Relaxed point defects in BeHgZnTe3 (C2221)

Each is one defect in a periodic cell, named by the atoms that it adds and removes. Nearby atoms may have rearranged, and its site needn't be the most stable one. Unless it was free, the lattice is the bulk crystal's, which may come from another functional.

One Te vacancy (Be8Hg8Te23Zn8, charge +2), relaxed in r2SCAN+rVV10:
47
Lattice="8.9512 -3.0732 -6.0779 8.9512 -3.0732 6.0779 -8.9512 -9.2195 0" pbc="T T T"
Te 3.017 -7.54 -4.827
Te 5.965 -4.49 -4.382
Zn 4.449 -12.301 -3.06
Hg 10.442 -6.216 -3.064
Be 7.512 -9.205 -3.033
Zn 4.399 -6.147 -3.039
Hg 1.877 -8.911 -2.769
Be 7.127 -3.385 -2.646
Te 5.968 -14.024 -1.692
Te -3.06 -10.86 -1.67
Te 5.96 -7.831 -1.727
Te 9.048 -10.455 -1.572
Te -0.029 -7.392 -1.49
Te 8.978 -4.338 -1.541
Te 2.978 -10.94 -1.326
Te 11.94 -7.802 -1.317
Te 2.98 -4.742 -1.316
Be -7.117 -9.521 -0.369
Hg 7.145 -11.984 -0.338
Be 1.407 -12.285 0.018
Hg -1.527 -9.228 0.003
Zn 4.542 -9.216 0.01
Be 10.402 -9.18 0.012
Zn -4.326 -6.166 0.015
Hg 7.393 -6.159 -0.019
Be 1.456 -6.137 0.009
Zn 13.444 -6.133 0.043
Hg -1.517 -3.113 -0.021
Zn 4.532 -3.115 0.062
Te 3.009 -7.527 1.31
Te 11.894 -4.465 1.324
Te 2.977 -1.418 1.373
Te -0.026 -11.029 1.514
Te 8.938 -7.942 1.508
Te -0.019 -4.89 1.504
Te 5.992 -10.619 1.741
Te -2.949 -7.559 1.74
Te 6.005 -4.484 1.742
Hg 1.54 -9.23 2.927
Zn 4.386 -12.29 2.976
Be 7.516 -9.186 3.034
Hg 10.486 -6.18 3.021
Zn 4.411 -6.135 3.044
Be 7.529 -3.073 3.042
Te 5.968 -7.817 4.345
Te 8.957 -4.333 4.589
Te 3.029 -10.833 4.712

One Te vacancy (Be8Hg8Te23Zn8, charge -2), relaxed in r2SCAN+rVV10:
47
Lattice="8.9512 -3.0732 -6.0779 8.9512 -3.0732 6.0779 -8.9512 -9.2195 0" pbc="T T T"
Te 2.836 -7.608 -4.732
Hg 1.505 -10.396 -4.401
Te 5.796 -4.512 -4.346
Hg 10.428 -6.087 -3.118
Be 7.523 -9.218 -2.971
Zn 4.263 -6.237 -3.044
Be 7.178 -3.016 -3.002
Zn 4.513 -12.204 -2.834
Te 5.932 -7.795 -1.702
Te 0.171 -7.474 -1.715
Te 8.905 -4.171 -1.653
Te -3.132 -10.828 -1.612
Te 6.16 -13.807 -1.522
Te 2.842 -10.713 -1.458
Te 11.877 -7.77 -1.368
Te 8.779 -10.546 -1.343
Te 2.946 -4.708 -1.292
Be 1.45 -12.166 -0.069
Hg -1.432 -9.059 -0.134
Hg 7.446 -6.057 -0.092
Zn 13.479 -6.096 -0.106
Zn 4.543 -9.303 0.027
Be 10.367 -9.215 -0.039
Be -7.157 -9.065 0.013
Be 1.392 -6.177 -0.045
Zn -4.386 -6.011 0.024
Hg -1.515 -2.972 -0.011
Zn 4.534 -3.109 0.094
Hg 7.536 -13.738 1.305
Te 2.99 -7.534 1.321
Te 11.914 -4.397 1.258
Te 3.13 -1.344 1.423
Te -0.015 -10.943 1.509
Te 8.956 -7.853 1.513
Te -0.036 -4.875 1.506
Te 6.17 -10.686 1.584
Te -2.954 -7.504 1.715
Te 6.06 -4.428 1.79
Zn 4.498 -12.183 2.894
Be 7.518 -9.226 3.039
Zn 4.405 -6.107 3.022
Hg 10.488 -6.037 3.049
Hg 1.385 -9.037 3.103
Be 7.538 -2.943 3.138
Te 6.015 -7.75 4.346
Te 3.122 -10.769 4.61
Te 9.07 -4.151 4.726

One interstitial Te atom (Be8Hg8Te25Zn8, charge -2), loosely relaxed in r2SCAN+rVV10:
49
Lattice="8.9512 -3.0732 -6.0779 8.9512 -3.0732 6.0779 -8.9512 -9.2195 0" pbc="T T T"
Te -0.058 -11.428 -4.791
Te 2.954 -7.575 -4.753
Te 5.9 -4.442 -4.319
Hg 1.346 -9.413 -3.33
Zn 4.422 -12.221 -3.106
Zn 4.331 -6.133 -3.051
Be 7.511 -3.116 -3.057
Be 7.576 -9.207 -3.027
Hg 10.771 -6.17 -2.872
Te 5.884 -14.069 -1.853
Te 5.972 -7.806 -1.784
Te -2.808 -10.75 -1.743
Te 9.209 -10.532 -1.741
Te 2.856 -10.833 -1.48
Te 9.018 -4.331 -1.543
Te 3.058 -4.521 -1.378
Te 0.399 -7.091 -1.258
Te 11.975 -7.939 -1.198
Hg 7.68 -12.527 -0.565
Zn 4.231 -8.96 -0.261
Hg -1.279 -8.979 -0.13
Hg 7.446 -6.151 -0.114
Zn 13.481 -6.196 -0.051
Zn 4.757 -2.999 -0.064
Be 1.435 -12.235 -0.032
Be -7.481 -9.566 -0.002
Zn -4.469 -6.223 0.02
Hg -1.698 -3.057 -0.045
Be 1.503 -5.626 0.213
Be 9.583 -9.988 0.612
Te 12.027 -4.381 1.19
Te 3.045 -7.062 1.251
Te 3.106 -1.507 1.334
Te 0.035 -10.954 1.488
Te 8.936 -7.839 1.551
Te -2.901 -7.523 1.705
Te -0.052 -4.577 1.684
Te 6.105 -4.474 1.662
Te 7.826 -11.144 1.925
Te 4.821 -10.108 1.941
Hg 2.092 -9.412 2.644
Hg 10.617 -6.063 2.829
Be 7.582 -3.073 2.983
Zn 4.318 -12.345 3.122
Zn 4.529 -6.034 3.116
Be 7.792 -9.102 3.283
Te 5.961 -7.902 4.385
Te 8.965 -4.474 4.451
Te 2.878 -11.058 4.964

One interstitial Te atom (Be8Hg8Te25Zn8, charge -1, atomic moments summing to 0.6 μB), loosely relaxed in r2SCAN+rVV10:
49
Lattice="8.9512 -3.0732 -6.0779 8.9512 -3.0732 6.0779 -8.9512 -9.2195 0" pbc="T T T"
Te -0.023 -11.333 -4.755
Te 2.903 -7.539 -4.763
Te 5.91 -4.44 -4.323
Hg 1.422 -9.386 -3.26
Zn 4.425 -12.242 -3.111
Be 7.542 -9.189 -3.069
Zn 4.327 -6.126 -3.061
Be 7.514 -3.1 -3.059
Hg 10.743 -6.156 -2.933
Te 5.883 -14.076 -1.853
Te -2.843 -10.763 -1.761
Te 5.97 -7.796 -1.809
Te 9.167 -10.449 -1.72
Te 9.01 -4.341 -1.56
Te 2.88 -10.896 -1.45
Te 0.386 -7.205 -1.266
Te 3.062 -4.595 -1.325
Te 11.962 -7.914 -1.241
Hg 7.732 -12.543 -0.652
Zn 4.282 -9.032 -0.307
Hg -1.339 -9.04 -0.099
Zn 13.482 -6.205 -0.053
Hg 7.428 -6.144 -0.124
Zn 4.738 -3 -0.066
Be 1.427 -12.271 -0.018
Be -7.474 -9.464 -0.031
Zn -4.469 -6.166 0.032
Hg -1.643 -3.029 -0.016
Be 1.528 -5.775 0.219
Be 9.531 -9.924 0.629
Te 11.996 -4.434 1.209
Te 3.09 -7.204 1.289
Te 3.094 -1.464 1.288
Te 0.051 -10.954 1.5
Te 8.912 -7.805 1.594
Te -0.023 -4.64 1.639
Te -2.926 -7.525 1.693
Te 6.097 -4.468 1.651
Te 7.735 -11.146 1.9
Te 4.99 -10.121 1.887
Hg 1.96 -9.291 2.784
Hg 10.62 -6.086 2.923
Be 7.576 -3.075 2.981
Zn 4.323 -12.342 3.056
Zn 4.554 -6.033 3.126
Be 7.806 -9.11 3.317
Te 5.991 -7.87 4.423
Te 8.969 -4.436 4.477
Te 2.91 -10.98 4.878

One interstitial Hg atom (Be8Hg9Te24Zn8, charge +2), loosely relaxed in r2SCAN+rVV10:
49
Lattice="8.9512 -3.0732 -6.0779 8.9512 -3.0732 6.0779 -8.9512 -9.2195 0" pbc="T T T"
Te 3 -7.544 -4.789
Te 0.009 -11.042 -4.591
Te 5.99 -4.485 -4.431
Be 7.511 -9.177 -3.196
Zn 4.403 -12.326 -3.065
Hg 1.559 -9.243 -3.127
Hg 10.482 -6.259 -3.124
Zn 4.415 -6.102 -3.108
Be 7.495 -3.101 -3.105
Te -3.035 -10.936 -1.828
Te 5.997 -7.801 -1.85
Te 5.959 -13.981 -1.747
Te 8.954 -4.428 -1.662
Te 0.067 -7.418 -1.589
Te 2.973 -10.901 -1.369
Te 8.776 -10.258 -1.369
Te 3.009 -4.679 -1.422
Te 11.915 -7.804 -1.302
Hg -1.686 -9.124 -0.253
Be 1.417 -12.403 -0.155
Zn 4.645 -9.246 -0.15
Hg 7.438 -6.167 -0.085
Be 1.506 -6.081 -0.132
Hg -1.525 -3.073 -0.062
Hg 7.297 -12.37 0.048
Zn 13.51 -6.158 -0.026
Zn 4.569 -3.091 -0.023
Be -7.484 -9.314 0.066
Be 10.407 -9.117 0.092
Zn -4.322 -6.146 0.06
Te 3.203 -7.359 1.168
Te 11.911 -4.481 1.212
Te -0.267 -11.267 1.272
Te 3.011 -1.479 1.344
Te 0.026 -4.911 1.395
Hg 1.487 -9.327 1.509
Te 8.936 -7.874 1.564
Te 5.958 -10.58 1.701
Te -2.934 -7.612 1.721
Te 5.983 -4.527 1.692
Zn 4.422 -12.345 2.848
Be 7.519 -9.21 3.027
Hg 10.501 -6.063 2.991
Be 7.468 -3.141 3.12
Zn 4.461 -6.116 3.176
Hg 1.535 -9.122 4.364
Te 5.977 -7.866 4.363
Te 8.989 -4.338 4.569
Te 3.165 -11.11 4.863

One interstitial Hg atom (Be8Hg9Te24Zn8, charge +1, atomic moments summing to 0.6 μB), relaxed in r2SCAN+rVV10:
49
Lattice="8.9512 -3.0732 -6.0779 8.9512 -3.0732 6.0779 -8.9512 -9.2195 0" pbc="T T T"
Te 2.997 -7.537 -4.773
Te 0.003 -11.049 -4.583
Te 5.992 -4.485 -4.436
Zn 4.42 -12.321 -3.076
Hg 1.553 -9.243 -3.123
Be 7.547 -9.181 -3.131
Hg 10.504 -6.28 -3.121
Zn 4.41 -6.094 -3.097
Be 7.504 -3.116 -3.094
Te 5.991 -7.791 -1.854
Te 5.976 -13.979 -1.756
Te -3.025 -10.942 -1.837
Te 8.961 -4.463 -1.668
Te 0.047 -7.405 -1.608
Te 2.976 -10.914 -1.386
Te 2.995 -4.644 -1.438
Te 8.751 -10.234 -1.283
Te 11.914 -7.835 -1.294
Be 1.415 -12.41 -0.17
Zn 4.64 -9.254 -0.159
Hg -1.684 -9.117 -0.242
Be 1.5 -6.068 -0.16
Hg 7.401 -6.156 -0.072
Hg -1.513 -3.079 -0.073
Hg 7.315 -12.362 0.041
Zn 13.511 -6.159 -0.045
Zn 4.585 -3.092 -0.022
Be -7.475 -9.319 0.084
Be 10.391 -9.116 0.116
Zn -4.318 -6.146 0.082
Te 3.232 -7.318 1.047
Te -0.301 -11.306 1.183
Te 11.923 -4.464 1.204
Te 0.028 -4.927 1.401
Te 3.013 -1.497 1.358
Hg 1.484 -9.327 1.576
Te 8.924 -7.853 1.572
Te 5.935 -10.588 1.706
Te -2.898 -7.595 1.747
Te 5.96 -4.535 1.723
Zn 4.385 -12.324 2.905
Be 7.496 -9.201 3.016
Hg 10.493 -6.042 2.978
Zn 4.398 -6.158 3.121
Be 7.486 -3.126 3.073
Hg 1.587 -9.12 4.268
Te 5.952 -7.861 4.359
Te 8.99 -4.315 4.566
Te 3.224 -11.161 4.98

Hg in place of one Te atom (Be8Hg9Te23Zn8, charge +2), loosely relaxed in r2SCAN+rVV10:
48
Lattice="8.9512 -3.0732 -6.0779 8.9512 -3.0732 6.0779 -8.9512 -9.2195 0" pbc="T T T"
Te 3.003 -7.528 -4.818
Hg 0.007 -11.206 -4.557
Te 5.957 -4.482 -4.377
Hg 10.452 -6.189 -3.087
Zn 4.475 -12.305 -3.02
Be 7.506 -9.22 -3.03
Zn 4.393 -6.148 -3.027
Hg 1.784 -8.989 -2.861
Be 7.259 -3.247 -2.811
Te 5.994 -14.026 -1.661
Te -3.03 -10.84 -1.71
Te 5.96 -7.831 -1.736
Te 9.023 -10.474 -1.538
Te -0.024 -7.398 -1.513
Te 8.955 -4.342 -1.549
Te 2.961 -10.935 -1.339
Te 11.922 -7.792 -1.33
Te 2.986 -4.735 -1.308
Hg 7.248 -12.086 -0.196
Be -7.25 -9.392 -0.209
Be 1.392 -12.279 0
Hg -1.536 -9.208 0.005
Zn 4.533 -9.212 -0.011
Be 10.397 -9.174 0.006
Zn -4.361 -6.151 0.006
Hg 7.361 -6.154 -0.013
Be 1.459 -6.144 0.002
Zn 13.436 -6.143 0.04
Hg -1.522 -3.098 -0.016
Zn 4.556 -3.09 0.015
Te 3.012 -7.527 1.309
Te 11.892 -4.443 1.313
Te 3.01 -1.397 1.367
Te -0.027 -11.014 1.513
Te 8.931 -7.931 1.508
Te -0.018 -4.893 1.507
Te 5.975 -10.616 1.741
Te -2.967 -7.549 1.737
Te 6 -4.451 1.741
Hg 1.535 -9.211 2.941
Zn 4.368 -12.28 2.999
Be 7.503 -9.182 3.032
Hg 10.513 -6.182 3.008
Zn 4.413 -6.122 3.041
Be 7.542 -3.068 3.057
Te 5.966 -7.806 4.351
Te 8.98 -4.342 4.592
Te 2.992 -10.832 4.738

Hg in place of one Te atom (Be8Hg9Te23Zn8, charge -2), relaxed in r2SCAN+rVV10:
48
Lattice="8.9512 -3.0732 -6.0779 8.9512 -3.0732 6.0779 -8.9512 -9.2195 0" pbc="T T T"
Te 2.935 -7.551 -4.785
Hg 1.747 -10.097 -4.615
Hg -0.337 -11.911 -4.484
Te 5.71 -4.593 -4.307
Hg 10.446 -6.086 -3.091
Be 7.46 -9.165 -3.035
Zn 4.216 -6.24 -2.942
Zn 4.476 -12.262 -2.834
Be 7.192 -3.376 -2.848
Te -2.992 -10.88 -1.688
Te 5.883 -7.827 -1.676
Te 0.157 -7.444 -1.701
Te 6.153 -13.8 -1.51
Te 2.732 -10.787 -1.506
Te 8.864 -10.412 -1.486
Te 8.889 -4.416 -1.414
Te 11.926 -7.745 -1.345
Te 2.922 -4.689 -1.251
Zn 4.32 -9.263 -0.074
Be 10.4 -9.173 -0.051
Hg -1.394 -9.076 -0.127
Zn 13.53 -6.078 -0.059
Be 1.427 -12.221 -0.02
Zn -4.326 -6.061 -0.017
Be 1.311 -6.119 -0.018
Zn 4.597 -3.086 0.046
Hg -1.546 -2.911 -0.012
Be -7.13 -9.084 0.094
Hg 7.365 -6.223 0.086
Hg 7.994 -12.285 0.811
Te 2.904 -7.477 1.31
Te 11.934 -4.41 1.275
Te 3.158 -1.401 1.405
Te -0.028 -10.964 1.53
Te -0.088 -4.8 1.505
Te 8.991 -7.932 1.573
Te 5.891 -10.434 1.664
Te -2.966 -7.542 1.714
Te 6.032 -4.434 1.806
Zn 4.545 -12.273 2.894
Zn 4.372 -6.111 3.015
Hg 10.516 -6.046 3.043
Be 7.497 -9.197 3.083
Hg 1.453 -9.119 3.099
Be 7.511 -2.947 3.154
Te 6.018 -7.707 4.35
Te 3.162 -10.851 4.605
Te 9.084 -4.159 4.69

Hg in place of one Te atom (Be8Hg9Te23Zn8, charge -4), loosely relaxed in r2SCAN+rVV10:
48
Lattice="8.9512 -3.0732 -6.0779 8.9512 -3.0732 6.0779 -8.9512 -9.2195 0" pbc="T T T"
Te 2.967 -7.414 -4.918
Te 0.17 -10.859 -4.536
Te 6.035 -4.461 -4.231
Zn 4.265 -12.202 -3.081
Hg 10.58 -5.993 -3.094
Be 7.699 -2.935 -3.077
Be 7.34 -9.26 -3.018
Zn 4.432 -6.314 -3.029
Hg 2.366 -9.246 -2.642
Te 5.905 -14.031 -1.731
Te -2.883 -10.905 -1.719
Te 5.648 -8.202 -1.63
Te 0.117 -7.292 -1.639
Te 8.837 -10.464 -1.47
Te 9.352 -3.949 -1.514
Te 11.878 -7.724 -1.311
Te 3.023 -4.84 -1.297
Hg 2.916 -11.476 -1.149
Hg 7.344 -5.942 -0.991
Hg -1.376 -9.084 -0.178
Zn 4.648 -3.175 -0.051
Hg 7.342 -12.423 0.043
Zn 4.066 -9.611 0.034
Be -7.531 -9.196 -0.008
Be 10.296 -9.116 -0.013
Zn -4.433 -6.097 -0.019
Hg -1.593 -3.054 0.01
Be 1.371 -6.115 0.076
Zn 13.522 -6.149 0.085
Be 1.442 -12.217 0.442
Te 3.063 -1.426 1.115
Te 8.748 -7.825 1.362
Te 2.946 -7.503 1.37
Te 11.943 -4.542 1.523
Te -2.97 -7.601 1.6
Te -0.073 -4.823 1.626
Te -0.162 -10.969 1.664
Te 6.075 -4.561 1.653
Te 5.981 -10.614 1.758
Be 7.522 -9.166 3.013
Hg 10.406 -6.353 3.033
Zn 4.391 -6.029 3.02
Zn 4.487 -12.275 3.09
Hg 1.446 -9.134 3.057
Be 7.407 -3.137 3.131
Te 5.94 -7.77 4.321
Te 8.968 -4.385 4.56
Te 2.963 -10.858 4.724

Hg in place of one Te atom (Be8Hg9Te23Zn8, charge +1, atomic moments summing to 0.5 μB), loosely relaxed in r2SCAN+rVV10:
48
Lattice="8.9512 -3.0732 -6.0779 8.9512 -3.0732 6.0779 -8.9512 -9.2195 0" pbc="T T T"
Te 3.033 -7.496 -4.808
Hg -0.163 -11.322 -4.477
Te 5.883 -4.544 -4.353
Hg 1.517 -9.336 -3.367
Hg 10.42 -6.167 -3.092
Zn 4.459 -12.257 -2.961
Be 7.509 -9.215 -3.029
Zn 4.363 -6.193 -2.977
Be 7.266 -3.239 -2.922
Te -3.015 -10.874 -1.689
Te 5.968 -7.843 -1.702
Te 6.002 -14.007 -1.634
Te 0.098 -7.464 -1.603
Te 9.043 -10.455 -1.534
Te 8.927 -4.337 -1.536
Te 2.912 -10.871 -1.354
Te 11.92 -7.772 -1.352
Te 2.983 -4.726 -1.28
Hg 7.273 -12.065 -0.168
Be -7.249 -9.281 -0.134
Hg -1.491 -9.145 -0.065
Be 1.412 -12.272 -0.01
Zn 4.522 -9.243 -0.011
Be 10.437 -9.159 0.014
Be 1.46 -6.178 -0.014
Zn -4.326 -6.098 0.02
Hg 7.39 -6.15 0.005
Hg -1.522 -3.052 0
Zn 4.54 -3.063 0.047
Zn 13.437 -6.153 0.05
Te 3.025 -7.532 1.321
Te 11.903 -4.433 1.33
Te 3.01 -1.354 1.397
Te -0.035 -11.004 1.504
Te 8.956 -7.926 1.529
Te -0.02 -4.908 1.485
Te -2.951 -7.553 1.735
Te 5.981 -10.609 1.774
Te 6.004 -4.441 1.757
Zn 4.398 -12.296 3.042
Hg 1.538 -9.223 2.95
Hg 10.524 -6.153 3.038
Zn 4.425 -6.128 3.048
Be 7.555 -9.207 3.069
Be 7.546 -3.046 3.075
Te 6.014 -7.795 4.349
Te 9.001 -4.277 4.641
Te 3.035 -10.801 4.746

Hg in place of one Te atom (Be8Hg9Te23Zn8, charge -3, atomic moments summing to 0.6 μB), relaxed in r2SCAN+rVV10:
48
Lattice="8.9512 -3.0732 -6.0779 8.9512 -3.0732 6.0779 -8.9512 -9.2195 0" pbc="T T T"
Te 3.035 -7.383 -4.962
Te 0.191 -10.874 -4.447
Te 6.032 -4.416 -4.29
Zn 4.097 -12.15 -3.155
Zn 4.43 -6.183 -3.081
Hg 10.559 -6.077 -3.119
Be 7.645 -2.97 -3.054
Be 7.379 -9.233 -3.037
Hg 2.715 -9.3 -2.824
Te 5.851 -13.905 -1.748
Te -2.904 -10.886 -1.708
Te 5.775 -7.982 -1.677
Te 0.216 -7.45 -1.668
Te 8.847 -10.473 -1.484
Te 9.147 -4.19 -1.493
Te 11.907 -7.726 -1.312
Te 2.988 -4.828 -1.311
Hg 2.834 -11.395 -1.092
Hg 7.389 -6.071 -0.441
Hg -1.373 -9.088 -0.134
Be 10.316 -9.133 -0.052
Zn -4.385 -6.114 -0.054
Zn 4.596 -3.147 -0.079
Zn 4.085 -9.416 -0.048
Be -7.564 -9.176 0.003
Be 1.376 -6.159 0.039
Zn 13.514 -6.084 0.047
Hg -1.591 -3.058 -0.004
Hg 7.391 -12.44 0.094
Be 1.387 -12.378 0.363
Te 2.987 -1.453 1.107
Te 8.829 -7.905 1.441
Te 2.943 -7.474 1.403
Te 11.924 -4.56 1.522
Te -0.125 -10.998 1.621
Te -2.976 -7.591 1.631
Te -0.071 -4.859 1.562
Te 5.932 -10.595 1.697
Te 6.006 -4.497 1.684
Be 7.554 -9.282 3.026
Hg 1.456 -9.162 3.049
Zn 4.472 -12.267 3.082
Hg 10.371 -6.273 3.099
Zn 4.411 -6.075 3.059
Be 7.373 -3.05 3.109
Te 6.001 -7.82 4.298
Te 8.9 -4.312 4.562
Te 2.956 -10.861 4.74

Zn in place of one Te atom (Be8Hg8Te23Zn9, charge +2), loosely relaxed in r2SCAN+rVV10:
48
Lattice="8.9512 -3.0732 -6.0779 8.9512 -3.0732 6.0779 -8.9512 -9.2195 0" pbc="T T T"
Zn -0.275 -11.454 -4.906
Te 3.015 -7.515 -4.824
Te 5.964 -4.482 -4.396
Hg 10.447 -6.18 -3.08
Zn 4.463 -12.279 -3.03
Be 7.495 -9.241 -3.017
Zn 4.407 -6.155 -3.022
Hg 1.841 -8.943 -2.818
Be 7.234 -3.235 -2.816
Te 5.983 -14.026 -1.676
Te -3.053 -10.843 -1.702
Te 5.967 -7.836 -1.726
Te 8.949 -4.313 -1.571
Te 8.991 -10.511 -1.512
Te -0.022 -7.392 -1.499
Te 2.969 -10.93 -1.324
Te 11.909 -7.805 -1.335
Te 2.987 -4.74 -1.304
Be -7.29 -9.363 -0.203
Hg 7.356 -12.239 -0.081
Be 1.387 -12.276 0.001
Hg -1.535 -9.222 -0.006
Zn 4.565 -9.233 0.007
Be 10.381 -9.189 -0.001
Zn -4.365 -6.154 0
Zn 13.427 -6.15 0.021
Be 1.458 -6.148 0.015
Hg 7.371 -6.132 -0.029
Hg -1.51 -3.124 -0.022
Zn 4.525 -3.069 0.028
Te 3.022 -7.54 1.31
Te 11.894 -4.448 1.31
Te 2.976 -1.375 1.373
Te -0.033 -11.02 1.516
Te 8.919 -7.939 1.498
Te -0.015 -4.908 1.531
Te 6.002 -10.649 1.742
Te -2.966 -7.551 1.723
Te 5.982 -4.451 1.728
Hg 1.524 -9.2 2.947
Zn 4.361 -12.276 3.004
Be 7.503 -9.193 3.034
Hg 10.536 -6.217 2.976
Zn 4.41 -6.128 3.04
Be 7.522 -3.081 3.049
Te 5.962 -7.815 4.345
Te 8.98 -4.357 4.573
Te 2.982 -10.829 4.734

Zn in place of one Te atom (Be8Hg8Te23Zn9, charge -2), loosely relaxed in r2SCAN+rVV10:
48
Lattice="8.9512 -3.0732 -6.0779 8.9512 -3.0732 6.0779 -8.9512 -9.2195 0" pbc="T T T"
Te 2.893 -7.608 -4.754
Zn -0.332 -11.845 -4.653
Hg 1.609 -10.144 -4.562
Te 5.762 -4.566 -4.321
Hg 10.465 -6.107 -3.094
Be 7.463 -9.19 -3.012
Zn 4.241 -6.228 -2.99
Be 7.321 -3.284 -2.995
Zn 4.45 -12.247 -2.869
Te -2.957 -10.89 -1.737
Te 5.892 -7.815 -1.685
Te 0.157 -7.451 -1.699
Te 6.07 -13.832 -1.551
Te 2.737 -10.78 -1.5
Te 8.911 -4.377 -1.485
Te 8.823 -10.461 -1.433
Te 11.908 -7.781 -1.326
Te 2.945 -4.697 -1.259
Zn 4.348 -9.262 -0.073
Hg -1.406 -9.089 -0.138
Be 1.425 -12.224 -0.028
Be 10.38 -9.211 -0.024
Hg 7.415 -6.188 0.028
Zn -4.355 -6.074 -0.004
Be 1.335 -6.135 -0.023
Zn 13.488 -6.098 -0.036
Zn 4.64 -3.085 0.014
Hg -1.561 -2.972 0
Be -7.158 -9.101 0.136
Hg 7.819 -12.5 0.762
Te 2.911 -7.5 1.322
Te 11.92 -4.402 1.299
Te 3.164 -1.422 1.388
Te -0.031 -10.968 1.533
Te -0.07 -4.836 1.516
Te 8.983 -7.917 1.579
Te 5.922 -10.466 1.656
Te -2.961 -7.547 1.709
Te 6.043 -4.453 1.794
Zn 4.531 -12.256 2.926
Zn 4.374 -6.112 3.017
Be 7.503 -9.202 3.082
Hg 1.429 -9.114 3.12
Hg 10.503 -6.034 3.079
Be 7.495 -2.953 3.15
Te 5.997 -7.736 4.352
Te 3.125 -10.857 4.64
Te 9.037 -4.138 4.758

Zn in place of one Te atom (Be8Hg8Te23Zn9, charge -4), loosely relaxed in r2SCAN+rVV10:
48
Lattice="8.9512 -3.0732 -6.0779 8.9512 -3.0732 6.0779 -8.9512 -9.2195 0" pbc="T T T"
Te 2.938 -7.449 -4.835
Te 0.104 -10.881 -4.593
Te 6.028 -4.458 -4.215
Hg 10.561 -6.001 -3.063
Zn 4.262 -12.197 -2.992
Be 7.298 -9.235 -2.972
Zn 4.433 -6.318 -2.973
Be 7.704 -2.935 -3.048
Hg 2.191 -9.292 -2.624
Te 5.912 -14.031 -1.744
Te -2.869 -10.914 -1.668
Te 5.572 -8.238 -1.558
Te 0.079 -7.271 -1.597
Te 8.846 -10.44 -1.456
Te 9.447 -3.861 -1.483
Zn 2.732 -11.438 -1.43
Te 11.895 -7.746 -1.305
Te 2.982 -4.789 -1.308
Hg 7.424 -5.985 -1.098
Zn 3.822 -9.826 -0.073
Hg -1.391 -9.084 -0.123
Hg 7.307 -12.371 0.029
Be -7.524 -9.204 -0.018
Be 10.311 -9.123 0.025
Zn -4.44 -6.091 0.025
Zn 4.619 -3.17 0.001
Hg -1.586 -3.043 0.023
Be 1.367 -6.089 0.101
Zn 13.53 -6.146 0.082
Be 1.626 -12.03 0.423
Te 3.054 -1.415 1.154
Te 2.946 -7.513 1.343
Te 8.752 -7.823 1.373
Te 11.996 -4.475 1.492
Te -2.986 -7.598 1.647
Te 6.11 -4.573 1.625
Te -0.088 -10.931 1.673
Te 5.927 -10.593 1.737
Te -0.093 -4.817 1.655
Be 7.495 -9.161 3.007
Hg 10.407 -6.29 2.968
Zn 4.408 -6.036 2.993
Zn 4.536 -12.283 3.135
Hg 1.484 -9.079 3.099
Be 7.433 -3.13 3.089
Te 5.925 -7.773 4.345
Te 8.964 -4.38 4.551
Te 2.975 -10.855 4.737

Zn in place of one Te atom (Be8Hg8Te23Zn9, charge -3, atomic moments summing to 0.6 μB), relaxed in r2SCAN+rVV10:
48
Lattice="8.9512 -3.0732 -6.0779 8.9512 -3.0732 6.0779 -8.9512 -9.2195 0" pbc="T T T"
Te 2.963 -7.45 -4.873
Te 0.188 -10.863 -4.452
Te 6.031 -4.422 -4.283
Zn 4.14 -12.168 -3.059
Zn 4.429 -6.207 -3.074
Hg 10.567 -6.07 -3.108
Be 7.653 -2.957 -3.051
Be 7.357 -9.205 -3.017
Hg 2.627 -9.339 -2.64
Te 5.893 -13.937 -1.739
Te -2.904 -10.883 -1.698
Te 0.156 -7.406 -1.663
Te 5.728 -8.007 -1.642
Te 8.839 -10.45 -1.466
Te 9.209 -4.124 -1.481
Te 11.911 -7.749 -1.304
Te 2.981 -4.803 -1.318
Zn 2.799 -11.467 -1.249
Hg 7.412 -6.06 -0.537
Zn 3.849 -9.603 -0.063
Hg -1.413 -9.058 -0.127
Zn 4.596 -3.143 -0.054
Be -7.547 -9.173 0.015
Be 10.318 -9.139 -0.01
Zn -4.422 -6.096 -0.021
Be 1.353 -6.127 0.036
Zn 13.517 -6.096 0.046
Hg -1.589 -3.038 -0.018
Hg 7.385 -12.413 0.101
Be 1.453 -12.218 0.335
Te 3.016 -1.43 1.147
Te 8.817 -7.87 1.441
Te 2.923 -7.484 1.364
Te 11.936 -4.491 1.466
Te -0.115 -10.947 1.619
Te -0.084 -4.831 1.575
Te 5.895 -10.583 1.676
Te -3.005 -7.576 1.663
Te 6.037 -4.512 1.669
Be 7.507 -9.24 3.014
Hg 10.417 -6.24 3.045
Zn 4.401 -6.075 3.018
Zn 4.481 -12.261 3.085
Hg 1.454 -9.122 3.078
Be 7.412 -3.066 3.095
Te 5.963 -7.802 4.317
Te 8.935 -4.319 4.561
Te 2.955 -10.855 4.74
